Relaxed point defects in LuZnAsO (R-3m)

Each is one defect in a periodic cell, named by the atoms that it adds and removes. Nearby atoms may have rearranged, and its site needn't be the most stable one. Unless it was free, the lattice is the bulk crystal's, which may come from another functional.

One interstitial H atom (As14HLu14O14Zn14, charge +1), loosely relaxed in r2SCAN:
57
Lattice="-9.7391 -3.3737 0 -7.7913 6.7475 0 -1.9478 -1.1246 -10.1594" pbc="T T T"
O -3.893 -0.032 -9.362
O -13.613 3.392 -9.355
O -9.771 3.391 -9.362
O -9.761 -3.38 -9.325
O -15.577 0.001 -9.306
O -11.683 0.022 -9.319
O -7.78 -0.011 -9.322
Lu -11.68 -2.256 -8.79
Lu -7.798 -2.244 -8.785
Lu -17.526 1.126 -8.786
Lu -13.628 1.117 -8.784
Lu -9.745 1.118 -8.786
Lu -5.848 1.116 -8.783
Lu -11.691 4.492 -8.778
As -13.625 -1.139 -6.827
As -9.736 -1.129 -6.819
As -5.837 -1.128 -6.826
As -15.588 2.246 -6.825
As -7.795 2.243 -6.827
As -11.685 2.262 -6.822
As -9.742 5.615 -6.842
Zn -11.683 0.014 -5.956
Zn -5.835 3.366 -5.966
Zn -9.741 -3.37 -5.935
Zn -7.784 -0.001 -5.93
Zn -3.898 -0.006 -5.93
Zn -13.642 3.376 -5.949
Zn -9.73 3.371 -5.926
Zn -9.747 5.623 -4.301
Zn -13.604 -1.146 -4.219
Zn -9.739 -1.128 -4.206
Zn -5.845 -1.121 -4.212
Zn -15.62 2.226 -4.218
Zn -7.803 2.248 -4.209
Zn -11.698 2.288 -4.217
As -9.766 -3.378 -3.299
As -11.683 0.04 -3.344
As -7.793 0.006 -3.321
As -3.881 -0.012 -3.298
As -5.82 3.347 -3.347
As -13.678 3.37 -3.336
As -9.74 3.404 -3.293
H -9.734 5.603 -1.909
Lu -7.823 -2.242 -1.35
Lu -1.95 1.308 -1.372
Lu -11.848 4.409 -1.369
Lu -7.621 4.41 -1.371
Lu -13.626 1.123 -1.342
Lu -5.832 1.099 -1.348
Lu -9.723 1.152 -1.345
O -9.751 5.628 -0.928
O -5.884 -1.159 -0.817
O -9.746 -1.074 -0.82
O -15.547 2.224 -0.817
O -11.71 2.233 -0.816
O -7.744 2.23 -0.82
O -3.896 2.275 -0.817

One interstitial H atom (As14HLu14O14Zn14, atomic moments summing to 0.5 μB), loosely relaxed in r2SCAN:
57
Lattice="-9.7391 -3.3737 0 -7.7913 6.7475 0 -1.9478 -1.1246 -10.1594" pbc="T T T"
O -9.824 3.435 -9.415
O -9.78 -3.356 -9.314
O -7.777 -0.058 -9.301
O -15.538 0.017 -9.287
O -11.69 0.04 -9.314
O -3.851 -0.016 -9.344
O -13.656 3.361 -9.337
Lu -7.82 -2.265 -8.792
Lu -11.688 -2.239 -8.792
Lu -17.523 1.091 -8.822
Lu -13.629 1.123 -8.793
Lu -9.71 1.137 -8.825
Lu -5.89 1.143 -8.806
Lu -11.709 4.509 -8.801
As -13.617 -1.136 -6.86
As -5.856 -1.122 -6.858
As -9.745 -1.127 -6.809
As -15.607 2.249 -6.816
As -11.668 2.275 -6.821
As -7.818 2.253 -6.827
As -9.74 5.616 -6.84
Zn -11.684 0.025 -5.959
Zn -13.642 3.377 -5.962
Zn -5.833 3.359 -6.001
Zn -9.752 -3.366 -5.912
Zn -7.796 0.003 -5.929
Zn -3.914 -0.005 -5.95
Zn -9.732 3.397 -5.889
Zn -13.566 -1.164 -4.279
Zn -9.764 5.641 -4.277
Zn -9.735 -1.159 -4.179
Zn -5.861 -1.125 -4.249
Zn -15.622 2.216 -4.218
Zn -11.66 2.297 -4.194
Zn -7.808 2.258 -4.197
As -11.679 0.031 -3.351
As -3.909 -0.007 -3.351
As -5.774 3.315 -3.411
As -13.671 3.366 -3.365
As -9.764 -3.421 -3.254
As -7.793 0.01 -3.34
As -9.711 3.437 -3.245
H -9.595 5.462 -1.727
Lu -1.938 1.269 -1.363
Lu -7.384 4.281 -1.356
Lu -11.878 4.43 -1.363
Lu -7.823 -2.2 -1.343
Lu -13.676 1.087 -1.314
Lu -9.753 1.151 -1.344
Lu -5.814 1.172 -1.32
O -10.013 5.748 -0.891
O -9.746 -1.059 -0.824
O -5.892 -1.146 -0.825
O -7.81 2.132 -0.843
O -11.726 2.232 -0.825
O -3.825 2.226 -0.825
O -15.484 2.357 -0.839

One interstitial H atom (As32HLu32O32Zn32, charge -1), relaxed in r2SCAN:
129
Lattice="7.7913 -4.4983 -10.1594 0 8.9966 -10.1594 7.7913 4.4983 10.1594" pbc="T T T"
As 7.8 4.497 -16.969
Zn 7.782 2.242 -16.094
Zn 5.837 5.617 -16.088
Zn 9.743 5.621 -16.075
Zn 7.788 4.501 -14.355
As 7.79 2.256 -13.473
As 5.841 5.632 -13.471
As 9.74 5.629 -13.469
Lu 7.796 -0.011 -11.51
Lu 5.836 3.365 -11.483
Lu 9.74 3.39 -11.485
Lu 3.892 6.75 -11.511
Lu 7.814 6.73 -11.488
Lu 11.667 6.731 -11.488
O 7.804 -2.255 -10.983
O 5.848 1.115 -10.977
O 9.74 1.075 -11
O 3.889 4.506 -10.978
O 7.752 4.475 -11.003
O 11.727 4.474 -11.002
O 1.949 7.884 -10.984
O 5.8 7.898 -11.002
O 9.741 7.919 -11.003
O 13.68 7.897 -11.002
H 9.74 5.625 -9.72
O 7.784 -0.016 -9.323
O 9.738 3.224 -9.317
O 5.831 3.366 -9.315
O 3.878 6.748 -9.324
O 7.663 6.823 -9.319
O 11.817 6.822 -9.319
Lu 7.793 -2.245 -8.796
Lu 5.847 1.142 -8.796
Lu 9.74 1.077 -8.809
Lu 3.908 4.499 -8.797
Lu 7.926 4.58 -8.839
Lu 11.552 4.58 -8.839
Lu 9.739 7.721 -8.84
Lu 1.948 7.876 -8.796
Lu 5.801 7.9 -8.811
Lu 13.679 7.9 -8.812
As 5.855 -1.131 -6.82
As 9.747 -1.137 -6.808
As 3.899 2.244 -6.825
As 7.798 2.253 -6.826
As 11.688 2.259 -6.826
As 1.951 5.621 -6.821
As 5.861 5.611 -6.83
As 13.628 5.611 -6.83
As 3.894 8.992 -6.809
As 7.802 8.986 -6.826
As 11.687 8.983 -6.826
As 9.74 5.62 -6.748
Zn 3.906 -0.002 -5.94
Zn 7.799 0.01 -5.932
Zn 11.692 0.015 -5.933
Zn 1.95 3.374 -5.942
Zn 5.851 3.371 -5.944
Zn 9.741 3.358 -5.917
Zn 13.639 3.372 -5.945
Zn 3.913 6.736 -5.936
Zn 7.779 6.757 -5.916
Zn 11.704 6.752 -5.92
Zn 5.856 10.114 -5.932
Zn 9.746 10.113 -5.946
Zn 5.845 -1.123 -4.208
Zn 9.74 -1.12 -4.196
Zn 7.787 2.246 -4.213
Zn 3.895 2.258 -4.218
Zn 11.685 2.252 -4.212
Zn 1.944 5.631 -4.21
Zn 5.841 5.627 -4.216
Zn 9.736 5.625 -4.169
Zn 13.637 5.627 -4.217
Zn 3.897 8.994 -4.197
Zn 7.786 9.004 -4.212
Zn 11.689 8.998 -4.214
As 3.892 0.011 -3.334
As 7.789 0.002 -3.312
As 11.686 0.007 -3.313
As 1.942 3.378 -3.335
As 5.843 3.382 -3.321
As 9.734 3.372 -3.303
As 13.633 3.382 -3.321
As 3.892 6.75 -3.314
As 7.782 6.76 -3.303
As 11.692 6.755 -3.304
As 5.837 10.131 -3.312
As 9.739 10.126 -3.321
Lu 5.837 1.121 -1.352
Lu 13.645 1.121 -1.352
Lu 3.893 4.486 -1.351
Lu 7.798 11.247 -1.352
Lu 1.949 1.12 -1.349
Lu 9.74 1.131 -1.323
Lu 7.788 4.491 -1.336
Lu 11.692 4.491 -1.337
Lu 5.852 7.862 -1.324
Lu 9.741 7.871 -1.337
O 3.886 2.244 -0.825
O 7.782 2.252 -0.818
O 11.699 2.252 -0.819
O 5.841 5.612 -0.818
O 9.74 5.622 -0.816
O 7.8 9.004 -0.819
O 1.949 1.124 0.839
O 5.834 1.139 0.835
O 9.74 1.138 0.845
O 13.646 1.139 0.835
O 3.904 4.482 0.836
O 7.796 4.5 0.843
O 11.685 4.499 0.842
O 5.859 7.864 0.844
O 9.74 7.866 0.842
O 7.81 11.247 0.835
Lu 7.801 2.244 1.363
Lu 11.68 2.243 1.363
Lu 3.897 2.253 1.363
Lu 5.84 5.64 1.363
Lu 9.741 5.626 1.367
Lu 7.78 8.997 1.362
As 5.845 3.367 3.339
As 9.749 3.367 3.334
As 7.797 6.737 3.334
Zn 7.798 4.49 4.218
Zn 9.741 3.372 5.94
Zn 7.784 6.749 5.94
Zn 5.836 3.375 5.95
As 7.793 4.503 6.825
